Relaxed structures from a DFT study of HCO adsorbed on Si-terminated C54-TiSi2(111)

They can include metastable forms and reference structures, such as a clean host or a free molecule. Learned potentials proposed many of the starting structures, and made any amorphous part.

A slab (CHOSi48Ti24), relaxed in rev-vdW-DF2 with the first 30 atoms held:
75
Lattice="11.8869 0 0 -3.2621 11.4608 0 0 0 22.5" pbc="T T F"
Si 0.07 2.651 6
Si 6.014 2.651 6
Si 2.945 6.471 6
Si 8.889 6.471 6
Si -0.123 10.292 6
Si 5.82 10.292 6
Si 3.042 1.896 6.934
Si 8.986 1.896 6.934
Si -0.026 5.716 6.934
Si 5.917 5.716 6.934
Si 2.849 9.536 6.934
Si 8.792 9.536 6.934
Ti 5.072 0.384 7.256
Ti 11.016 0.384 7.256
Ti 2.004 4.204 7.256
Ti 7.947 4.204 7.256
Ti -1.065 8.024 7.256
Ti 4.879 8.024 7.256
Ti -0.968 3.448 8.19
Ti 4.975 3.448 8.19
Ti 1.907 7.269 8.19
Ti 7.85 7.269 8.19
Ti -1.162 11.089 8.19
Ti 4.782 11.089 8.19
Si 1.062 1.936 8.512
Si 7.005 1.936 8.512
Si 3.937 5.757 8.512
Si 9.88 5.757 8.512
Si 0.868 9.577 8.512
Si 6.812 9.577 8.512
Si -2.154 8.856 9.44
Si 3.999 1.204 9.458
Si 9.932 1.208 9.452
Si 0.949 5.036 9.458
Si 6.87 5.03 9.451
Si 3.805 8.842 9.463
Si 2.93 3.451 9.742
Si 8.85 3.451 9.709
Si 5.812 7.273 9.727
Si 2.728 11.088 9.73
Si 8.67 11.102 9.728
Si -0.175 7.269 9.76
Si -0.037 2.676 10.537
Si 5.879 2.701 10.545
Si 2.869 6.515 10.505
Si -0.247 10.32 10.521
Si 5.692 10.357 10.534
Si 8.791 6.562 10.638
Ti -1.068 4.972 11.038
Ti 1.998 1.169 11.129
Ti 7.921 1.185 11.119
Ti 7.718 8.851 11.062
Ti 4.891 5.015 11.162
Ti 1.808 8.801 11.155
Ti 4.956 0.447 11.891
Ti 10.866 0.442 11.892
Ti 7.803 4.234 11.888
Ti 1.861 4.256 11.906
Ti 4.792 8.069 11.898
Ti -1.254 8.077 11.981
Si 9.775 2.724 12.2
Si 6.882 6.603 12.236
Si 3.818 2.739 12.261
Si -2.355 10.378 12.272
Si 3.632 10.368 12.251
Si 0.618 6.48 12.407
Si 0.223 2.579 12.902
Si 6.157 2.6 12.912
Si 2.98 6.51 12.853
Si 5.976 10.228 12.892
Si -0.032 10.329 12.863
Si 9.315 5.871 13.056
O -0.26 7.273 13.772
C -1.623 7.098 13.992
H -1.988 7.729 14.809

A slab (CHOSi48Ti24), relaxed in rev-vdW-DF2 with the first 30 atoms held:
75
Lattice="11.8869 0 0 -3.2621 11.4608 0 0 0 22.5" pbc="T T F"
Si 0.07 2.651 6
Si 6.014 2.651 6
Si 2.945 6.471 6
Si 8.889 6.471 6
Si -0.123 10.292 6
Si 5.82 10.292 6
Si 3.042 1.896 6.934
Si 8.986 1.896 6.934
Si -0.026 5.716 6.934
Si 5.917 5.716 6.934
Si 2.849 9.536 6.934
Si 8.792 9.536 6.934
Ti 5.072 0.384 7.256
Ti 11.016 0.384 7.256
Ti 2.004 4.204 7.256
Ti 7.947 4.204 7.256
Ti -1.065 8.024 7.256
Ti 4.879 8.024 7.256
Ti -0.968 3.448 8.19
Ti 4.975 3.448 8.19
Ti 1.907 7.269 8.19
Ti 7.85 7.269 8.19
Ti -1.162 11.089 8.19
Ti 4.782 11.089 8.19
Si 1.062 1.936 8.512
Si 7.005 1.936 8.512
Si 3.937 5.757 8.512
Si 9.88 5.757 8.512
Si 0.868 9.577 8.512
Si 6.812 9.577 8.512
Si 4.002 1.211 9.448
Si 6.847 5.052 9.444
Si 9.951 1.218 9.454
Si 0.929 5.029 9.461
Si -2.136 8.839 9.457
Si 3.797 8.853 9.453
Si 2.928 3.45 9.719
Si 8.838 3.463 9.72
Si -0.14 7.271 9.729
Si 5.792 7.29 9.723
Si 2.722 11.098 9.718
Si 8.674 11.086 9.731
Si -0.007 2.713 10.544
Si 2.829 6.523 10.542
Si 8.757 6.505 10.532
Si 5.704 10.331 10.541
Si 5.904 2.731 10.624
Si -0.252 10.329 10.55
Ti 2.012 1.179 11.127
Ti 7.947 1.182 11.105
Ti -1.072 5.003 11.15
Ti 4.862 5.016 11.106
Ti 1.795 8.816 11.122
Ti 7.746 8.823 11.109
Ti 4.915 0.4 11.887
Ti 10.893 0.42 11.902
Ti 1.906 4.237 11.905
Ti -1.182 8.078 11.891
Ti 4.737 8.081 11.894
Ti 7.779 4.208 12.044
Si 9.816 2.708 12.144
Si 3.955 2.74 12.206
Si 3.639 10.361 12.217
Si 0.765 6.546 12.258
Si 6.698 6.595 12.251
Si -2.298 10.374 12.254
Si 0.224 2.589 12.913
Si 3.101 6.407 12.901
Si 9.003 6.475 12.88
Si 0.034 10.213 12.922
Si 5.971 10.23 12.904
Si 6.343 2.115 13.053
C 6.818 3.582 14.068
O 8.052 4.014 14.082
H 6.067 4.123 14.673

A slab (CHOSi48Ti24), relaxed in rev-vdW-DF2 with the first 30 atoms held:
75
Lattice="11.8869 0 0 -3.2621 11.4608 0 0 0 22.5" pbc="T T F"
Si 0.07 2.651 6
Si 6.014 2.651 6
Si 2.945 6.471 6
Si 8.889 6.471 6
Si -0.123 10.292 6
Si 5.82 10.292 6
Si 3.042 1.896 6.934
Si 8.986 1.896 6.934
Si -0.026 5.716 6.934
Si 5.917 5.716 6.934
Si 2.849 9.536 6.934
Si 8.792 9.536 6.934
Ti 5.072 0.384 7.256
Ti 11.016 0.384 7.256
Ti 2.004 4.204 7.256
Ti 7.947 4.204 7.256
Ti -1.065 8.024 7.256
Ti 4.879 8.024 7.256
Ti -0.968 3.448 8.19
Ti 4.975 3.448 8.19
Ti 1.907 7.269 8.19
Ti 7.85 7.269 8.19
Ti -1.162 11.089 8.19
Ti 4.782 11.089 8.19
Si 1.062 1.936 8.512
Si 7.005 1.936 8.512
Si 3.937 5.757 8.512
Si 9.88 5.757 8.512
Si 0.868 9.577 8.512
Si 6.812 9.577 8.512
Si -2.113 8.853 9.436
Si 3.791 8.856 9.44
Si 3.996 1.209 9.462
Si 9.929 1.204 9.452
Si 0.926 5.024 9.457
Si 6.869 5.037 9.465
Si 2.916 3.444 9.728
Si 8.866 3.46 9.735
Si -0.135 7.27 9.729
Si 5.769 7.291 9.746
Si 2.731 11.098 9.726
Si 8.659 11.085 9.734
Si -0.062 2.678 10.537
Si 5.891 2.71 10.53
Si 2.824 6.514 10.516
Si 8.823 6.509 10.514
Si -0.234 10.343 10.532
Si 5.714 10.342 10.663
Ti 1.986 1.173 11.134
Ti 7.917 1.199 11.083
Ti -1.07 4.984 11.123
Ti 4.86 4.997 11.116
Ti 1.791 8.811 11.133
Ti 7.789 8.787 11.059
Ti 4.957 0.442 11.9
Ti 10.841 0.422 11.918
Ti 1.84 4.249 11.89
Ti 7.805 4.296 11.906
Ti -1.201 8.109 11.864
Ti 4.721 8.094 11.981
Si 3.811 2.748 12.244
Si 3.707 10.418 12.16
Si 9.728 2.731 12.253
Si 0.685 6.549 12.281
Si 6.699 6.597 12.347
Si -2.35 10.375 12.275
Si 0.17 2.596 12.898
Si 6.145 2.636 12.888
Si 2.988 6.417 12.87
Si 9.049 6.442 12.872
Si -0.004 10.268 12.886
Si 6.439 9.976 13.103
O 5.815 7.265 13.755
C 5.615 8.604 14.005
H 4.927 8.763 14.843

A slab (CHOSi48Ti24), relaxed in rev-vdW-DF2 with the first 30 atoms held:
75
Lattice="11.8869 0 0 -3.2621 11.4608 0 0 0 22.5" pbc="T T F"
Si 0.07 2.651 6
Si 6.014 2.651 6
Si 2.945 6.471 6
Si 8.889 6.471 6
Si -0.123 10.292 6
Si 5.82 10.292 6
Si 3.042 1.896 6.934
Si 8.986 1.896 6.934
Si -0.026 5.716 6.934
Si 5.917 5.716 6.934
Si 2.849 9.536 6.934
Si 8.792 9.536 6.934
Ti 5.072 0.384 7.256
Ti 11.016 0.384 7.256
Ti 2.004 4.204 7.256
Ti 7.947 4.204 7.256
Ti -1.065 8.024 7.256
Ti 4.879 8.024 7.256
Ti -0.968 3.448 8.19
Ti 4.975 3.448 8.19
Ti 1.907 7.269 8.19
Ti 7.85 7.269 8.19
Ti -1.162 11.089 8.19
Ti 4.782 11.089 8.19
Si 1.062 1.936 8.512
Si 7.005 1.936 8.512
Si 3.937 5.757 8.512
Si 9.88 5.757 8.512
Si 0.868 9.577 8.512
Si 6.812 9.577 8.512
Si 0.892 5.043 9.42
Si 6.886 5.03 9.448
Si 3.987 1.218 9.463
Si 9.941 1.208 9.458
Si 3.794 8.848 9.453
Si -2.143 8.855 9.455
Si 2.893 3.468 9.73
Si 8.868 3.456 9.732
Si -0.161 7.294 9.707
Si 5.789 7.259 9.719
Si 2.728 11.097 9.74
Si 8.666 11.084 9.724
Si -0.052 2.71 10.492
Si 5.921 2.7 10.546
Si 8.778 6.524 10.543
Si -0.247 10.348 10.545
Si 5.694 10.334 10.537
Si 2.829 6.537 10.642
Ti 1.98 1.19 11.14
Ti 7.935 1.171 11.13
Ti -1.081 4.989 11.126
Ti 4.884 4.985 11.099
Ti 1.793 8.835 11.12
Ti 7.74 8.818 11.119
Ti 4.941 0.446 11.908
Ti 10.869 0.425 11.892
Ti 7.8 4.27 11.889
Ti -1.196 8.079 11.894
Ti 4.767 8.12 11.875
Si 3.88 2.744 12.15
Ti 1.879 4.311 12.058
Si 0.795 6.581 12.145
Si -2.317 10.377 12.242
Si 9.729 2.745 12.26
Si 6.696 6.562 12.254
Si 3.61 10.376 12.275
Si 0.157 2.548 12.814
Si 6.182 2.584 12.92
Si 9.035 6.417 12.902
Si 0.015 10.248 12.907
Si 5.95 10.26 12.9
Si 3.571 6.326 13.036
C 2.059 5.592 13.916
O 1.949 4.278 14.08
H 1.471 6.234 14.599

A slab (CHOSi48Ti24), relaxed in rev-vdW-DF2 with the first 30 atoms held:
75
Lattice="11.8869 0 0 -3.2621 11.4608 0 0 0 22.5" pbc="T T F"
Si 0.07 2.651 6
Si 6.014 2.651 6
Si 2.945 6.471 6
Si 8.889 6.471 6
Si -0.123 10.292 6
Si 5.82 10.292 6
Si 3.042 1.896 6.934
Si 8.986 1.896 6.934
Si -0.026 5.716 6.934
Si 5.917 5.716 6.934
Si 2.849 9.536 6.934
Si 8.792 9.536 6.934
Ti 5.072 0.384 7.256
Ti 11.016 0.384 7.256
Ti 2.004 4.204 7.256
Ti 7.947 4.204 7.256
Ti -1.065 8.024 7.256
Ti 4.879 8.024 7.256
Ti -0.968 3.448 8.19
Ti 4.975 3.448 8.19
Ti 1.907 7.269 8.19
Ti 7.85 7.269 8.19
Ti -1.162 11.089 8.19
Ti 4.782 11.089 8.19
Si 1.062 1.936 8.512
Si 7.005 1.936 8.512
Si 3.937 5.757 8.512
Si 9.88 5.757 8.512
Si 0.868 9.577 8.512
Si 6.812 9.577 8.512
Si 3.986 1.205 9.447
Si 3.824 8.859 9.443
Si 9.945 1.196 9.452
Si 0.912 5.014 9.453
Si 6.868 5.029 9.453
Si -2.107 8.851 9.459
Si 2.924 3.453 9.714
Si 8.866 3.457 9.721
Si -0.172 7.255 9.712
Si 8.668 11.07 9.722
Si 5.792 7.28 9.766
Si 2.733 11.108 9.757
Si -0.071 2.705 10.538
Si 5.899 2.704 10.528
Si 2.832 6.476 10.539
Si 8.759 6.503 10.525
Si 5.667 10.311 10.589
Si -0.212 10.365 10.68
Ti 1.946 1.194 11.048
Ti 1.798 8.757 10.979
Ti 7.942 1.224 11.102
Ti -1.094 4.992 11.124
Ti 4.873 4.984 11.116
Ti 7.76 8.805 11.092
Ti 10.906 0.401 11.902
Ti 1.86 4.205 11.891
Ti 7.814 4.27 11.897
Ti -1.118 8.084 11.928
Ti 4.611 8.116 11.939
Ti 4.918 0.331 12.091
Si 3.835 2.714 12.204
Si 9.786 2.741 12.249
Si 0.783 6.493 12.23
Si -2.209 10.385 12.164
Si 6.653 6.584 12.26
Si 3.957 10.63 12.417
C 2.662 9.353 12.831
Si 0.233 2.537 12.9
Si 6.151 2.608 12.888
Si 3.144 6.225 12.905
Si 8.99 6.492 12.884
Si 6.195 10.036 12.984
Si 0.548 9.554 13.128
O 0.724 11.126 13.622
H 2.746 9.137 13.915
